Relaxed crystal structures

C2N2Se (Cmce), relaxed in r2SCAN+rVV10:
{"group": "Cmce", "cell": {"a": 8.922, "b": 7.153, "c": 12.639}, "sites": [["C", "16g", 0.1488, 0.1701, 0.1233], ["N", "16g", 0.2546, 0.0625, 0.3782], ["Se", "8f", 0, 0.1483, 0.6251]]}

LaGeO2N (C2/c), relaxed in r2SCAN+rVV10:
{"group": "C2/c", "cell": {"a": 12.743, "b": 7.388, "c": 10.724, "beta": 112.69}, "sites": [["La", "8f", 0.0882, 0.2375, 0.4987], ["La", "4c", 0.25, 0.25, 0], ["Ge", "8f", 0.1209, 0.4602, 0.2448], ["Ge", "4e", 0, 0.8245, 0.25], ["N", "8f", 0.1231, 0.7055, 0.2469], ["N", "4e", 0, 0.3357, 0.25], ["O", "8f", 0.124, 0.4036, 0.085], ["O", "8f", 0.23, 0.4038, 0.4036], ["O", "8f", 0.0541, 0.9392, 0.4077]]}

Rb(HNO3)3(NO3) (R3), relaxed in r2SCAN+rVV10:
{"group": "R3", "cell": {"a": 10.189, "c": 8.639}, "sites": [["Rb", "3a", 0, 0, 0.6092], ["N", "3a", 0, 0, 0.0007], ["O", "9b", 0.056, 0.9149, -0.0007], ["H", "9b", 0.2335, 1.0062, -0.0029], ["O", "9b", 0.3499, 0.0647, -0.0029], ["N", "9b", 0.394, 0.9578, 0.0081], ["O", "9b", 0.2946, 0.8261, 0.012], ["O", "9b", 0.5293, 1.0089, 1.014]]}

Na(HNO3)3(NO3) (R3), relaxed in r2SCAN+rVV10:
{"group": "R3", "cell": {"a": 9.671, "c": 8.654}, "sites": [["Na", "3a", 0, 0, 0.5447], ["N", "3a", 0, 0, 0.0147], ["O", "9b", 0.059, 0.9105, 0.0141], ["H", "9b", 0.2393, 0.0117, 1.0059], ["O", "9b", 0.3619, 0.086, 0.997], ["N", "9b", 0.4293, -0.0075, 0.0017], ["O", "9b", 0.3411, 0.8496, 0.018], ["O", "9b", 0.5731, 0.0636, 0.9891]]}

Rb(HNO3)3(NO3) (P63), relaxed in r2SCAN+rVV10:
{"group": "P6_3", "cell": {"a": 9.966, "c": 6.07}, "sites": [["Rb", "2b", "2/3", "1/3", 0.2083], ["N", "2a", 0, 0, 0.3145], ["O", "6c", 0.0542, 0.9105, 0.3144], ["H", "6c", 0.2294, 0.0056, 0.246], ["O", "6c", 0.3378, 0.0693, 0.1803], ["N", "6c", 0.3621, 0.9691, 0.0607], ["O", "6c", 0.2668, 0.8323, 0.0722], ["O", "6c", 0.5193, -0.0288, 0.4532]]}

RbNa(HNO3)6(NO3)2 (R3), relaxed in r2SCAN+D3:
{"group": "R3", "cell": {"a": 10.058, "c": 18.228}, "sites": [["Rb", "3a", 0, 0, 0.2854], ["Na", "3a", 0, 0, 0.7755], ["N", "3a", 0, 0, 0.0036], ["O", "9b", -0.0534, 0.0889, 0.0034], ["H", "9b", -0.2278, 0.0011, -0.001], ["O", "9b", -0.3463, -0.06, -0.0065], ["N", "9b", -0.3976, 0.0405, 0.0049], ["O", "9b", -0.3016, 0.1728, 0.0184], ["O", "9b", -0.5348, -0.0139, 0.0008], ["N", "3a", 0, 0, 0.505], ["O", "9b", -0.0641, 0.0795, 0.5047], ["H", "9b", -0.2408, -0.0237, 0.4994], ["O", "9b", -0.3574, -0.0965, 0.4963], ["N", "9b", -0.4247, -0.0087, 0.5021], ["O", "9b", -0.3418, 0.1295, 0.5046], ["O", "9b", -0.5636, -0.0807, 0.504]]}

Rb(HNO3)6(NO3) (R3), no spin, relaxed in r2SCAN+rVV10:
{"group": "R3", "cell": {"a": 12.801, "c": 8.731}, "sites": [["Rb", "3a", 0, 0, 0.6385], ["N", "3a", 0, 0, 0.0008], ["O", "9b", 0.1039, 0.0133, -0.0008], ["H", "9b", 0.2064, 0.1542, 0.0179], ["O", "9b", 0.2651, 0.2392, 0.0533], ["N", "9b", 0.3765, 0.2597, 0.0177], ["O", "9b", 0.386, 0.1809, -0.0471], ["O", "9b", 0.458, 0.3584, 0.0555], ["N", "9b", 0.218, 0.0343, 0.303], ["O", "9b", 0.3203, 0.0924, 0.2622], ["O", "9b", 0.1669, -0.0875, 0.2823], ["O", "9b", 0.1536, 0.0699, 0.3599], ["H", "9b", 0.0829, -0.1225, 0.3169]]}

K4(HNO3)3(NO3)4 (R3), no spin, relaxed in r2SCAN+rVV10:
{"group": "R3", "cell": {"a": 9.76, "c": 16.83}, "sites": [["K", "3a", 0, 0, 0.662], ["K", "9b", 0.6734, -0.0022, 0.1588], ["N", "3a", 0, 0, -0.0007], ["O", "9b", 0.0468, -0.0984, -0.0008], ["H", "9b", 0.2334, 0.0041, -0.0027], ["O", "9b", 0.3539, 0.0681, -0.0041], ["N", "9b", 0.4002, -0.0424, 0.0005], ["O", "9b", 0.2999, -0.1786, 0.006], ["O", "9b", 0.5439, 0.0134, -0.0016], ["N", "3a", 0, 0, 0.1731], ["O", "9b", 0.1292, 0.0012, 0.1725], ["N", "3a", 0, 0, 0.5003], ["O", "9b", 0.1249, -0.0072, 0.5021], ["N", "3a", 0, 0, 0.8259], ["O", "9b", 0.1309, 0.0044, 0.8247]]}

K4(HNO3)3(NO3)4 (P1), relaxed in r2SCAN+rVV10:
{"group": "P1", "cell": {"a": 9.568, "b": 9.6, "c": 12.687, "alpha": 70.4, "beta": 69.73, "gamma": 60.29}, "sites": [["K", "1a", 0, 0, 0], ["K", "1a", 0.0336, 0.2355, 0.2523], ["K", "1a", 0.2761, 0.19, 0.5404], ["K", "1a", 0.3548, 0.3286, 0.9842], ["K", "1a", 0.4757, 0.7299, 0.7563], ["K", "1a", 0.6373, 0.5457, 0.447], ["K", "1a", 0.6769, 0.6679, 0.9983], ["K", "1a", 0.9637, 0.8647, 0.4862], ["N", "1a", 0.101, 0.8642, 0.7357], ["N", "1a", 0.1143, 0.5021, 0.3025], ["N", "1a", 0.1339, 0.4056, 0.7697], ["N", "1a", 0.2849, 0.8676, 0.2162], ["N", "1a", 0.2988, 0.5338, 0.4922], ["N", "1a", 0.3368, 0.6597, 0.0032], ["N", "1a", 0.6039, 0.0057, 0.7229], ["N", "1a", 0.6242, 0.8642, 0.4985], ["N", "1a", 0.6462, 0.3515, 0.2361], ["N", "1a", 0.6786, 0.9969, 0.9774], ["N", "1a", 0.6912, 0.9013, 0.2375], ["N", "1a", 0.7307, 0.3434, 0.7775], ["N", "1a", 0.955, 0.2051, 0.4984], ["N", "1a", 0.9992, 0.3279, 0.0179], ["H", "1a", 0.1138, 0.6461, 0.7883], ["H", "1a", 0.3828, 0.1704, 0.7566], ["H", "1a", 0.4537, 0.8986, 0.2403], ["H", "1a", 0.6849, 0.1288, 0.2639], ["H", "1a", 0.9051, 0.4022, 0.752], ["H", "1a", 0.9318, 0.6716, 0.2369], ["O", "1a", 0.0282, 0.5464, 0.7834], ["O", "1a", 0.0938, 0.3096, 0.7538], ["O", "1a", 0.095, 0.0888, 0.4784], ["O", "1a", 0.1264, 0.1936, 0.0232], ["O", "1a", 0.137, 0.9205, 0.2271], ["O", "1a", 0.1378, 0.6075, 0.3133], ["O", "1a", 0.1553, 0.9536, 0.7382], ["O", "1a", 0.1634, 0.5262, 0.5394], ["O", "1a", 0.1739, 0.7063, 0.7935], ["O", "1a", 0.1959, 0.3544, 0.323], ["O", "1a", 0.2116, 0.6368, 0.0578], ["O", "1a", 0.2807, 0.3594, 0.7726], ["O", "1a", 0.304, 0.6707, 0.46], ["O", "1a", 0.3294, 0.802, 0.9686], ["O", "1a", 0.3297, 0.9628, 0.2445], ["O", "1a", 0.3924, 0.7446, 0.184], ["O", "1a", 0.4287, 0.4057, 0.4779], ["O", "1a", 0.4367, 0.051, 0.7509], ["O", "1a", 0.4738, 0.5406, 0.978], ["O", "1a", 0.4917, 0.8474, 0.5314], ["O", "1a", 0.5148, 0.3888, 0.2198], ["O", "1a", 0.5536, 0.0038, 0.9594], ["O", "1a", 0.5875, 0.3951, 0.7733], ["O", "1a", 0.5879, 0.032, 0.269], ["O", "1a", 0.6218, 0.9949, 0.4998], ["O", "1a", 0.6438, 0.8032, 0.2315], ["O", "1a", 0.6495, 0.1112, 0.6947], ["O", "1a", 0.6629, 0.105, 0.0207], ["O", "1a", 0.6872, 0.8587, 0.7288], ["O", "1a", 0.7036, 0.4423, 0.2328], ["O", "1a", 0.7499, 0.1892, 0.2596], ["O", "1a", 0.7573, 0.749, 0.465], ["O", "1a", 0.7829, 0.4625, 0.7502], ["O", "1a", 0.8171, 0.8814, 0.9535], ["O", "1a", 0.8269, 0.2034, 0.8027], ["O", "1a", 0.8392, 0.2167, 0.4647], ["O", "1a", 0.8421, 0.8649, 0.2124], ["O", "1a", 0.8757, 0.3387, 0.9966], ["O", "1a", 0.9312, 0.3112, 0.5468], ["O", "1a", 0.9783, 0.5477, 0.2623], ["O", "1a", 0.9951, 0.8973, 0.6895], ["O", "1a", 0.9978, 0.4494, 0.0365]]}

K(HNO3)2(NO3) (P1), no spin, relaxed in r2SCAN+rVV10:
{"group": "P1", "cell": {"a": 6.944, "b": 6.968, "c": 8.759, "alpha": 91.4, "beta": 103.91, "gamma": 112.55}, "sites": [["K", "1a", 0.655, 0.635, 0.65], ["K", "1a", -0.0308, 0.3122, 0.2839], ["N", "1a", -0.0299, -0.2052, 0.1955], ["O", "1a", 0.0947, -0.2749, 0.1306], ["O", "1a", -0.1026, 0.1089, -0.2572], ["O", "1a", -0.061, -0.0567, 0.1445], ["H", "1a", 0.5782, 0.0019, -0.1002], ["H", "1a", 0.0939, 0.4161, -0.3196], ["H", "1a", 0.1267, -0.1904, 0.0412], ["O", "1a", 0.2113, -0.0989, -0.1075], ["O", "1a", -0.3359, 0.1373, -0.0274], ["O", "1a", -0.0966, -0.3032, 0.2969], ["N", "1a", 0.2202, -0.2423, -0.1899], ["N", "1a", -0.3774, 0.284, -0.1132], ["N", "1a", -0.5889, -0.4262, 0.1893], ["O", "1a", 0.3916, -0.2197, -0.2238], ["O", "1a", 0.0538, 0.5895, -0.2385], ["O", "1a", -0.5735, -0.353, 0.3387], ["O", "1a", 0.5289, 0.2318, -0.253], ["O", "1a", -0.3126, 0.4555, -0.0389], ["O", "1a", -0.333, -0.6554, 0.4461], ["N", "1a", 0.5457, 0.1549, 0.4136], ["O", "1a", 0.4851, -0.299, 0.1046], ["O", "1a", 0.6363, 0.0298, 0.3875], ["O", "1a", 0.3182, 0.385, 0.1544], ["H", "1a", 0.5022, -0.1849, 0.3497], ["N", "1a", 0.0043, 0.1168, 0.6498], ["O", "1a", 0.0153, -0.0284, 0.5801], ["O", "1a", 0.1246, 0.3101, 0.6176], ["O", "1a", 0.3526, 0.0851, 0.4052]]}

K(HNO3)2(NO3) (P1), relaxed in r2SCAN+rVV10:
{"group": "P1", "cell": {"a": 7.082, "b": 7.283, "c": 7.727, "alpha": 81.47, "beta": 104.83, "gamma": 109.54}, "sites": [["K", "1a", 0.655, 0.635, 0.65], ["K", "1a", 0.1347, 0.2025, -0.0462], ["N", "1a", -0.0449, -0.1492, 0.2524], ["O", "1a", 0.1259, -0.1152, 0.1891], ["O", "1a", -0.2344, 0.028, -0.3408], ["O", "1a", -0.181, -0.0971, 0.1493], ["H", "1a", 0.4035, 0.1753, -0.4455], ["H", "1a", 0.1792, 0.5944, -0.3352], ["H", "1a", -0.0888, -0.6442, 0.218], ["O", "1a", 0.3722, -0.0517, -0.1244], ["O", "1a", -0.1522, 0.4373, 0.1186], ["O", "1a", -0.045, -0.2234, 0.4041], ["N", "1a", 0.2385, -0.1881, -0.1954], ["N", "1a", -0.3582, 0.3411, 0.0843], ["N", "1a", -0.6243, -0.4214, 0.2575], ["O", "1a", 0.3046, -0.3072, -0.2695], ["O", "1a", 0.0551, 0.7711, -0.208], ["O", "1a", -0.6424, -0.308, 0.3611], ["O", "1a", 0.7072, 0.2706, -0.2574], ["O", "1a", -0.4583, 0.4207, -0.0354], ["O", "1a", 0.02, -0.592, 0.5454], ["N", "1a", 0.661, 0.1325, 0.652], ["O", "1a", 0.2671, -0.4375, 0.1039], ["O", "1a", 0.5802, 0.1915, 0.172], ["O", "1a", 0.4995, 0.4864, 0.3189], ["H", "1a", 0.2178, -0.1973, 0.2692], ["N", "1a", 0.117, 0.3108, 0.5063], ["O", "1a", 0.0644, 0.2418, 0.3571], ["O", "1a", 0.2695, 0.2823, 0.6207], ["O", "1a", 0.4807, 0.0889, 0.5325]]}

Rb(HNO3)2(NO3) (P1), relaxed in r2SCAN+rVV10:
{"group": "P1", "cell": {"a": 7.248, "b": 7.478, "c": 7.687, "alpha": 83.38, "beta": 105.89, "gamma": 107.9}, "sites": [["Rb", "1a", 0.655, 0.635, 0.65], ["Rb", "1a", 0.1046, 0.199, -0.0582], ["N", "1a", -0.0693, -0.1611, 0.2345], ["O", "1a", 0.0975, -0.1293, 0.1756], ["O", "1a", -0.2688, 0.0322, -0.4023], ["O", "1a", -0.2041, -0.1104, 0.1297], ["H", "1a", 0.3736, 0.1738, -0.4669], ["H", "1a", 0.169, 0.6081, -0.3496], ["H", "1a", -0.102, -0.6396, 0.2005], ["O", "1a", 0.3858, -0.0462, -0.1364], ["O", "1a", -0.1735, 0.4318, 0.0987], ["O", "1a", -0.0688, -0.2336, 0.3846], ["N", "1a", 0.2458, -0.1704, -0.2113], ["N", "1a", -0.3731, 0.3368, 0.0737], ["N", "1a", -0.655, -0.4219, 0.2377], ["O", "1a", 0.2957, -0.3005, -0.2853], ["O", "1a", 0.0691, 0.8095, -0.2287], ["O", "1a", -0.6736, -0.3164, 0.3492], ["O", "1a", 0.6807, 0.2586, -0.2874], ["O", "1a", -0.482, 0.4037, -0.0468], ["O", "1a", 0.0082, -0.5885, 0.5329], ["N", "1a", 0.6292, 0.1293, 0.6103], ["O", "1a", 0.2438, -0.4259, 0.0792], ["O", "1a", 0.5805, 0.2006, 0.17], ["O", "1a", 0.4617, 0.4815, 0.2958], ["H", "1a", 0.1898, -0.2083, 0.2572], ["N", "1a", 0.1018, 0.3161, 0.4896], ["O", "1a", 0.0484, 0.2514, 0.335], ["O", "1a", 0.2513, 0.284, 0.6036], ["O", "1a", 0.443, 0.087, 0.5012]]}

K(HNO3)2(NO3) (P1), relaxed in r2SCAN+D3:
{"group": "P1", "cell": {"a": 7.315, "b": 7.398, "c": 7.642, "alpha": 75.82, "beta": 78.78, "gamma": 62.78}, "sites": [["K", "1a", 0, 0, 0], ["K", "1a", 0.5003, 0.715, 0.5615], ["N", "1a", 0.0356, 0.5156, 0.317], ["N", "1a", 0.3568, 0.2291, 0.6704], ["N", "1a", 0.467, 0.0548, 0.1666], ["N", "1a", 0.568, 0.5115, 0.0655], ["N", "1a", 0.877, 0.7168, 0.8004], ["N", "1a", 0.9018, 0.1339, 0.5291], ["H", "1a", 0.166, 0.5329, 0.7756], ["H", "1a", 0.2775, 0.5692, 0.2693], ["H", "1a", 0.3197, 0.2133, 0.9625], ["H", "1a", 0.7274, 0.281, 0.3348], ["O", "1a", 0.0519, 0.9778, 0.5803], ["O", "1a", 0.0637, 0.6266, 0.8662], ["O", "1a", 0.1196, 0.6526, 0.2713], ["O", "1a", 0.1487, 0.3364, 0.3691], ["O", "1a", 0.2441, 0.1746, 0.8001], ["O", "1a", 0.3358, 0.4136, 0.6461], ["O", "1a", 0.3578, 0.9639, 0.2001], ["O", "1a", 0.4171, 0.2238, 0.0327], ["O", "1a", 0.4359, 0.6437, 0.9661], ["O", "1a", 0.4817, 0.1096, 0.5741], ["O", "1a", 0.5164, 0.4755, 0.2381], ["O", "1a", 0.6157, 0.014, 0.2403], ["O", "1a", 0.7434, 0.8487, 0.8802], ["O", "1a", 0.7478, 0.4107, 0.0075], ["O", "1a", 0.7895, 0.2684, 0.6161], ["O", "1a", 0.8532, 0.5882, 0.301], ["O", "1a", 0.861, 0.1535, 0.3595], ["O", "1a", 0.8619, 0.6605, 0.6699]]}

KNa(HNO3)4(NO3)2 (P1), relaxed in r2SCAN+D3:
{"group": "P1", "cell": {"a": 6.92, "b": 7.211, "c": 7.804, "alpha": 80.16, "beta": 105.36, "gamma": 110.12}, "sites": [["Na", "1a", 0.6422, 0.6418, 0.6375], ["K", "1a", 0.1399, 0.2169, -0.0456], ["N", "1a", -0.0384, -0.1417, 0.263], ["O", "1a", 0.1307, -0.1149, 0.1938], ["O", "1a", -0.2458, -0.0008, -0.3219], ["O", "1a", -0.1811, -0.0928, 0.1604], ["H", "1a", 0.4035, 0.1741, -0.4459], ["H", "1a", 0.1608, 0.5739, -0.3399], ["H", "1a", -0.093, -0.6444, 0.2139], ["O", "1a", 0.301, -0.0663, -0.1454], ["O", "1a", -0.1377, 0.4514, 0.1149], ["O", "1a", -0.0296, -0.2062, 0.4181], ["N", "1a", 0.1859, -0.2204, -0.2039], ["N", "1a", -0.3496, 0.3742, 0.0576], ["N", "1a", -0.589, -0.4113, 0.2797], ["O", "1a", 0.2796, -0.3202, -0.2711], ["O", "1a", -0.0012, 0.7041, -0.2077], ["O", "1a", -0.6226, -0.3048, 0.3787], ["O", "1a", 0.7054, 0.2529, -0.248], ["O", "1a", -0.4285, 0.4744, -0.0629], ["O", "1a", 0.0045, -0.602, 0.5372], ["N", "1a", 0.6549, 0.1137, 0.6631], ["O", "1a", 0.3086, -0.4282, 0.1247], ["O", "1a", 0.5608, 0.2169, 0.1285], ["O", "1a", 0.5457, 0.5042, 0.3484], ["H", "1a", 0.227, -0.1916, 0.2776], ["N", "1a", 0.1141, 0.3097, 0.5015], ["O", "1a", 0.0658, 0.2414, 0.3546], ["O", "1a", 0.2744, 0.2904, 0.6163], ["O", "1a", 0.4775, 0.0819, 0.5356]]}

KNa(HNO3)4(NO3)2 (P1), no spin, relaxed in r2SCAN+rVV10:
{"group": "P1", "cell": {"a": 6.837, "b": 7.161, "c": 7.713, "alpha": 80.07, "beta": 104.34, "gamma": 110.27}, "sites": [["Na", "1a", 0.65, 0.6425, 0.6331], ["K", "1a", 0.1336, 0.2175, -0.0442], ["N", "1a", -0.0427, -0.144, 0.2682], ["O", "1a", 0.1291, -0.1153, 0.1973], ["O", "1a", -0.2417, -0.0005, -0.3221], ["O", "1a", -0.187, -0.0971, 0.1653], ["H", "1a", 0.405, 0.1744, -0.4488], ["H", "1a", 0.1645, 0.5766, -0.3398], ["H", "1a", -0.0961, -0.6465, 0.2148], ["O", "1a", 0.3054, -0.0625, -0.1432], ["O", "1a", -0.1394, 0.4509, 0.1154], ["O", "1a", -0.035, -0.2077, 0.4256], ["N", "1a", 0.1896, -0.218, -0.2008], ["N", "1a", -0.3528, 0.3721, 0.0575], ["N", "1a", -0.5889, -0.4099, 0.2775], ["O", "1a", 0.2844, -0.317, -0.2714], ["O", "1a", 0.001, 0.7043, -0.2008], ["O", "1a", -0.6192, -0.3019, 0.3796], ["O", "1a", 0.704, 0.2528, -0.2478], ["O", "1a", -0.4304, 0.4741, -0.0633], ["O", "1a", 0.005, -0.5995, 0.5373], ["N", "1a", 0.6568, 0.1138, 0.6622], ["O", "1a", 0.307, -0.4249, 0.1226], ["O", "1a", 0.5557, 0.212, 0.1283], ["O", "1a", 0.5443, 0.5022, 0.3435], ["H", "1a", 0.2278, -0.1908, 0.2816], ["N", "1a", 0.1141, 0.3093, 0.5014], ["O", "1a", 0.0653, 0.239, 0.3541], ["O", "1a", 0.2743, 0.2892, 0.6161], ["O", "1a", 0.4816, 0.0828, 0.5324]]}

KNa(HNO3)4(NO3)2 (P1), relaxed in r2SCAN+rVV10:
{"group": "P1", "cell": {"a": 6.837, "b": 7.161, "c": 7.712, "alpha": 80.07, "beta": 104.34, "gamma": 110.28}, "sites": [["Na", "1a", 0.65, 0.6426, 0.6331], ["K", "1a", 0.1337, 0.2175, -0.0442], ["N", "1a", -0.0426, -0.144, 0.2682], ["O", "1a", 0.1292, -0.1152, 0.1973], ["O", "1a", -0.2418, -0.0005, -0.322], ["O", "1a", -0.1869, -0.0972, 0.1653], ["H", "1a", 0.4049, 0.1744, -0.4488], ["H", "1a", 0.1645, 0.5767, -0.3398], ["H", "1a", -0.096, -0.6463, 0.2147], ["O", "1a", 0.3057, -0.0626, -0.1431], ["O", "1a", -0.1393, 0.4511, 0.1153], ["O", "1a", -0.0349, -0.2077, 0.4256], ["N", "1a", 0.1897, -0.218, -0.2007], ["N", "1a", -0.3528, 0.3722, 0.0575], ["N", "1a", -0.5889, -0.4099, 0.2776], ["O", "1a", 0.2844, -0.317, -0.2714], ["O", "1a", 0.0011, 0.7045, -0.2008], ["O", "1a", -0.6192, -0.3019, 0.3796], ["O", "1a", 0.7039, 0.2528, -0.2478], ["O", "1a", -0.4304, 0.4742, -0.0633], ["O", "1a", 0.0049, -0.5996, 0.5373], ["N", "1a", 0.6567, 0.1138, 0.6622], ["O", "1a", 0.3069, -0.4249, 0.1227], ["O", "1a", 0.5558, 0.2121, 0.1284], ["O", "1a", 0.5442, 0.5021, 0.3435], ["H", "1a", 0.2279, -0.1907, 0.2816], ["N", "1a", 0.114, 0.3092, 0.5014], ["O", "1a", 0.0653, 0.2391, 0.354], ["O", "1a", 0.2742, 0.2891, 0.6161], ["O", "1a", 0.4815, 0.0827, 0.5324]]}

KNa(HNO3)4(NO3)2 (P1), relaxed in r2SCAN+rVV10:
{"group": "P1", "cell": {"a": 7.183, "b": 7.658, "c": 7.44, "alpha": 73.48, "beta": 77.87, "gamma": 60.36}, "sites": [["K", "1a", -0.0004, 0.0028, -0.0062], ["Na", "1a", 0.5049, 0.7784, 0.5773], ["N", "1a", 0.0088, 0.5202, 0.324], ["N", "1a", 0.3528, 0.2283, 0.6682], ["N", "1a", 0.4893, 0.0532, 0.1777], ["N", "1a", 0.5599, 0.5202, 0.0504], ["N", "1a", 0.8748, 0.7171, 0.8036], ["N", "1a", 0.921, 0.1178, 0.537], ["H", "1a", 0.1735, 0.5261, 0.7677], ["H", "1a", 0.2534, 0.574, 0.2628], ["H", "1a", 0.3196, 0.2095, 0.9705], ["H", "1a", 0.7292, 0.2808, 0.3414], ["O", "1a", 0.0856, 0.9602, 0.5817], ["O", "1a", 0.0714, 0.6142, 0.8662], ["O", "1a", 0.0877, 0.6571, 0.2717], ["O", "1a", 0.1373, 0.3397, 0.3623], ["O", "1a", 0.233, 0.1828, 0.8035], ["O", "1a", 0.3378, 0.406, 0.6342], ["O", "1a", 0.3808, 0.9632, 0.2292], ["O", "1a", 0.4279, 0.2171, 0.031], ["O", "1a", 0.4262, 0.6617, 0.9418], ["O", "1a", 0.4811, 0.1037, 0.5738], ["O", "1a", 0.5005, 0.4803, 0.2263], ["O", "1a", 0.6474, 0.0153, 0.2442], ["O", "1a", 0.7398, 0.8429, 0.8922], ["O", "1a", 0.7484, 0.4163, -0.0045], ["O", "1a", 0.8021, 0.2385, 0.6358], ["O", "1a", 0.8158, 0.5919, 0.3275], ["O", "1a", 0.8722, 0.1542, 0.361], ["O", "1a", 0.85, 0.6779, 0.6656]]}

KNa(HNO3)4(NO3)2 (P1), relaxed in r2SCAN+rVV10:
{"group": "P1", "cell": {"a": 7.047, "b": 6.601, "c": 9.085, "alpha": 81.04, "beta": 109.14, "gamma": 116.13}, "sites": [["Na", "1a", 0.5801, 0.6313, 0.6118], ["K", "1a", -0.021, 0.2444, 0.2903], ["N", "1a", 0.0063, -0.2098, 0.1501], ["O", "1a", 0.0139, -0.3403, 0.0485], ["O", "1a", -0.1524, 0.0136, -0.262], ["O", "1a", 0.0713, -0.0093, 0.1215], ["H", "1a", 0.8032, 0.1468, -0.1323], ["H", "1a", 0.0784, 0.4207, -0.2862], ["H", "1a", 0.09, -0.2331, -0.0253], ["O", "1a", 0.2572, -0.1165, -0.1474], ["O", "1a", -0.231, 0.1637, -0.0384], ["O", "1a", -0.0638, -0.3141, 0.2555], ["N", "1a", 0.2428, -0.2664, -0.2204], ["N", "1a", -0.3637, 0.2771, -0.0848], ["N", "1a", -0.5498, -0.3268, 0.2257], ["O", "1a", 0.37, -0.246, -0.2909], ["O", "1a", 0.0727, 0.5368, -0.2192], ["O", "1a", -0.6051, -0.2821, 0.3435], ["O", "1a", 0.5958, 0.3351, -0.2211], ["O", "1a", -0.4235, 0.3068, 0.0159], ["O", "1a", -0.331, -0.5673, 0.4762], ["N", "1a", 0.541, 0.2351, 0.4404], ["O", "1a", 0.5865, -0.1708, 0.1742], ["O", "1a", 0.617, 0.1191, 0.3925], ["O", "1a", 0.353, 0.4804, 0.1813], ["H", "1a", 0.4834, -0.0958, 0.3618], ["N", "1a", -0.0491, 0.0661, 0.6386], ["O", "1a", -0.078, -0.0786, 0.5529], ["O", "1a", 0.0833, 0.2696, 0.624], ["O", "1a", 0.3506, 0.1456, 0.4484]]}
